Relaxed structures from a DFT study of the aqueous cleavage of the Ge-H bond of Ge(GeH3)2F-H (a cluster model of germanium) by HF; 3 further explicit waters

They can include metastable forms and fragments. Learned potentials proposed many of the starting structures.

The reactants' complex (2 F, 3 Ge, 14 H and 3 O atoms, singlet), relaxed in B3LYP-D4 in a continuum of water:
22
pbc="F F F"
F 0.256 -2.14 1.412
Ge 1.094 -2.171 -0.235
Ge 2.311 -0.055 -0.316
Ge -0.748 -2.51 -1.807
H 1.998 -3.409 -0.054
F 0.286 1.975 2.454
O -1.138 0.139 1.876
O -0.337 3.295 0.092
O -1.884 1.088 -0.524
H 1.365 1.068 -0.763
H 2.883 0.261 1.078
H 3.462 -0.195 -1.33
H -0.331 -3.53 -2.882
H -1.973 -3.036 -1.036
H -1.1 -1.174 -2.486
H -0.637 -0.698 1.761
H -1.461 0.387 0.965
H -0.309 1.15 2.228
H -0.055 2.957 0.968
H -0.857 4.09 0.286
H -1.477 0.594 -1.252
H -1.346 1.913 -0.434

The products' complex (2 F, 3 Ge, 14 H and 3 O atoms, singlet), relaxed in B3LYP-D4 in a continuum of water:
22
pbc="F F F"
F -1.588 0.159 -2.467
Ge -0.801 -0.273 -0.867
Ge -0.795 1.887 0.294
Ge -1.78 -2.463 -0.37
H -3.727 0.109 0.401
F 0.835 -0.541 -1.63
O 3.03 1.042 -1.113
O 0.595 -0.981 1.29
O 2.666 0.778 1.596
H -1.148 1.652 1.769
H 0.602 2.511 0.159
H -1.85 2.779 -0.38
H -2.396 -2.41 1.035
H -0.656 -3.51 -0.429
H -2.859 -2.762 -1.424
H 2.242 0.526 -1.379
H 2.849 1.945 -1.415
H 3.459 0.377 1.982
H -3.928 0.456 -0.246
H 1.004 -1.842 1.114
H 1.358 -0.367 1.435
H 2.887 0.927 0.643

An intermediate (2 F, 3 Ge, 14 H and 3 O atoms, singlet), relaxed in B3LYP-D4 in a continuum of water:
22
pbc="F F F"
F 1.121 -0.027 -0.56
Ge 1.048 1.452 1.2
Ge 0.535 3.04 -0.573
Ge -0.708 0.001 2.069
H 2.508 0.993 1.366
F 1.095 2.674 2.653
O 1.001 -2.539 -0.04
O -0.978 -0.325 -2.004
O -1.172 -2.691 -1.255
H 1.598 2.979 -1.689
H 0.478 4.483 -0.027
H -0.836 2.703 -1.194
H -0.132 -1.345 2.559
H -1.756 -0.291 0.978
H -1.419 0.681 3.26
H 0.883 -2.644 0.917
H -1.682 0.247 -1.662
H 1.135 -1.553 -0.186
H -0.162 -0.107 -1.458
H -1.187 -1.694 -1.63
H -0.258 -2.735 -0.714
H -1.112 -3.302 -2.01

An intermediate (2 F, 3 Ge, 14 H and 3 O atoms, singlet), relaxed in B3LYP-D4 in a continuum of water:
22
pbc="F F F"
F 1.124 1.773 -1.099
Ge -0.158 0.368 -0.884
Ge -1.045 0.209 -3.146
Ge 1.417 -1.329 -0.114
H -1.001 1.134 0.145
F 0.294 1.127 2.861
O 1.885 2.256 1.404
O -1.96 -1.272 -0.293
O -1.396 -1.06 2.375
H -0.13 0.97 -4.125
H -2.464 0.805 -3.209
H -1.106 -1.274 -3.56
H 0.827 -2.735 -0.334
H 2.714 -1.194 -0.937
H 1.755 -1.151 1.377
H 0.938 1.595 2.235
H 1.894 3.209 1.585
H 1.65 2.164 0.446
H -1.811 -1.286 0.687
H -1.746 -2.167 -0.596
H -0.775 -0.31 2.478
H -0.907 -1.83 2.703
